Relaxed structures from a DFT study of CH2CC adsorbed on N-terminated ε-TaN(10-11)

They can include metastable forms and reference structures, such as a clean host or a free molecule. Learned potentials proposed many of the starting structures, and made any amorphous part.

A slab (C3H2N48Ta48), relaxed in rev-vdW-DF2 with the first 56 atoms held:
101
Lattice="10.7408 0 0 0 10.4199 0 0 0 25" pbc="T T F"
N 3.712 1.023 6
N 9.083 3.628 6
N 3.712 6.233 6
N 9.083 8.838 6
Ta 5.541 0 6.553
Ta 0.17 2.605 6.553
Ta 5.541 5.21 6.553
Ta 0.17 7.815 6.553
Ta 2.224 0 6.961
N 7.594 0.559 6.961
Ta 7.594 2.605 6.961
N 2.224 3.164 6.961
Ta 2.224 5.21 6.961
N 7.594 5.769 6.961
Ta 7.594 7.815 6.961
N 2.224 8.374 6.961
Ta 9.648 0 7.369
Ta 4.277 2.605 7.369
Ta 9.648 5.21 7.369
Ta 4.277 7.815 7.369
N 0.735 1.023 7.922
N 6.106 3.628 7.922
N 0.735 6.233 7.922
N 6.106 8.838 7.922
N 5.292 1.023 8.447
N 10.662 3.628 8.447
N 5.292 6.233 8.447
N 10.662 8.838 8.447
Ta 7.12 0 9
Ta 1.75 2.605 9
Ta 7.12 5.21 9
Ta 1.75 7.815 9
Ta 3.803 0 9.408
N 9.174 0.559 9.408
Ta 9.174 2.605 9.408
N 3.803 3.164 9.408
Ta 3.803 5.21 9.408
N 9.174 5.769 9.408
Ta 9.174 7.815 9.408
N 3.803 8.374 9.408
Ta 0.486 0 9.816
Ta 5.857 2.605 9.816
Ta 0.486 5.21 9.816
Ta 5.857 7.815 9.816
N 2.315 1.023 10.369
N 7.685 3.628 10.369
N 2.315 6.233 10.369
N 7.685 8.838 10.369
N 6.872 1.023 10.894
N 1.501 3.628 10.894
N 6.872 6.233 10.894
N 1.501 8.838 10.894
Ta 8.7 0 11.447
Ta 3.33 2.605 11.447
Ta 8.7 5.21 11.447
Ta 3.33 7.815 11.447
Ta 0.02 7.795 11.844
Ta 5.378 10.416 11.832
N 0.006 0.55 11.865
Ta 0.009 2.598 11.86
N 5.385 3.165 11.854
Ta 5.388 5.205 11.851
N 0.008 5.754 11.856
N 5.389 8.376 11.86
Ta 2.064 0 12.27
Ta 7.444 2.619 12.276
Ta 2.063 5.203 12.26
Ta 7.453 7.814 12.272
N 3.91 1.022 12.794
N 9.261 3.64 12.802
N 3.897 6.236 12.797
N 9.287 8.833 12.81
N 8.402 0.988 13.279
N 3.043 3.604 13.333
N 3.05 8.818 13.334
N 8.432 6.208 13.379
Ta 4.991 2.62 13.939
Ta 10.352 5.165 13.93
Ta 4.992 7.851 13.931
Ta 10.346 10.401 13.932
Ta 1.502 7.785 14.235
N 1.626 0.595 14.32
Ta 1.485 2.606 14.266
N 6.987 3.214 14.315
Ta 6.841 5.217 14.254
N 1.622 5.761 14.316
N 6.994 8.375 14.291
Ta 6.955 0.025 14.442
Ta 3.743 0.045 14.598
Ta 3.716 5.241 14.59
Ta 9.02 2.483 14.688
Ta 9.047 7.862 14.701
N 0.073 8.766 15.116
N 5.351 1.005 15.185
N 10.728 3.526 15.152
N 5.352 6.186 15.163
C 8.782 0.759 15.832
C 8.297 9.948 16.134
C 8.51 8.688 16.766
H 7.591 8.152 17.041
H 9.308 8.629 17.516

A slab (C3H2N48Ta48), relaxed in rev-vdW-DF2 with the first 56 atoms held:
101
Lattice="10.7408 0 0 0 10.4199 0 0 0 25" pbc="T T F"
N 3.712 1.023 6
N 9.083 3.628 6
N 3.712 6.233 6
N 9.083 8.838 6
Ta 5.541 0 6.553
Ta 0.17 2.605 6.553
Ta 5.541 5.21 6.553
Ta 0.17 7.815 6.553
Ta 2.224 0 6.961
N 7.594 0.559 6.961
Ta 7.594 2.605 6.961
N 2.224 3.164 6.961
Ta 2.224 5.21 6.961
N 7.594 5.769 6.961
Ta 7.594 7.815 6.961
N 2.224 8.374 6.961
Ta 9.648 0 7.369
Ta 4.277 2.605 7.369
Ta 9.648 5.21 7.369
Ta 4.277 7.815 7.369
N 0.735 1.023 7.922
N 6.106 3.628 7.922
N 0.735 6.233 7.922
N 6.106 8.838 7.922
N 5.292 1.023 8.447
N 10.662 3.628 8.447
N 5.292 6.233 8.447
N 10.662 8.838 8.447
Ta 7.12 0 9
Ta 1.75 2.605 9
Ta 7.12 5.21 9
Ta 1.75 7.815 9
Ta 3.803 0 9.408
N 9.174 0.559 9.408
Ta 9.174 2.605 9.408
N 3.803 3.164 9.408
Ta 3.803 5.21 9.408
N 9.174 5.769 9.408
Ta 9.174 7.815 9.408
N 3.803 8.374 9.408
Ta 0.486 0 9.816
Ta 5.857 2.605 9.816
Ta 0.486 5.21 9.816
Ta 5.857 7.815 9.816
N 2.315 1.023 10.369
N 7.685 3.628 10.369
N 2.315 6.233 10.369
N 7.685 8.838 10.369
N 6.872 1.023 10.894
N 1.501 3.628 10.894
N 6.872 6.233 10.894
N 1.501 8.838 10.894
Ta 8.7 0 11.447
Ta 3.33 2.605 11.447
Ta 8.7 5.21 11.447
Ta 3.33 7.815 11.447
N 0.01 0.55 11.847
Ta 0.012 2.594 11.837
Ta 0.019 7.806 11.849
N 5.384 8.363 11.848
Ta 5.397 10.399 11.84
N 5.37 3.159 11.878
Ta 5.382 5.203 11.861
N 0.017 5.765 11.859
Ta 7.427 2.608 12.277
Ta 2.076 5.223 12.271
Ta 7.441 7.804 12.255
Ta 2.074 10.405 12.259
N 3.931 1.015 12.819
N 9.284 3.624 12.795
N 3.891 6.254 12.79
N 9.265 8.832 12.791
N 8.417 1.01 13.328
N 3.032 3.623 13.335
N 8.432 6.206 13.321
N 3.067 8.831 13.39
Ta 10.32 0.016 13.916
Ta 10.376 5.221 13.939
Ta 4.988 7.788 13.913
Ta 4.969 2.618 13.989
Ta 6.895 10.365 14.229
N 1.568 0.549 14.253
Ta 1.518 2.552 14.311
N 7.013 3.208 14.334
Ta 6.888 5.215 14.257
N 1.626 5.837 14.296
Ta 1.478 7.835 14.259
N 7 8.343 14.311
Ta 9.117 2.642 14.6
Ta 9.092 7.831 14.592
Ta 3.665 0.153 14.67
Ta 3.697 5.189 14.681
N 5.505 0.929 15.118
N 5.395 6.166 15.13
N 0.013 3.571 15.168
N 10.72 8.8 15.156
C 3.289 2.066 15.653
C 3.74 3.285 15.998
C 3.454 4.401 16.828
H 4.297 4.957 17.255
H 2.565 4.341 17.465
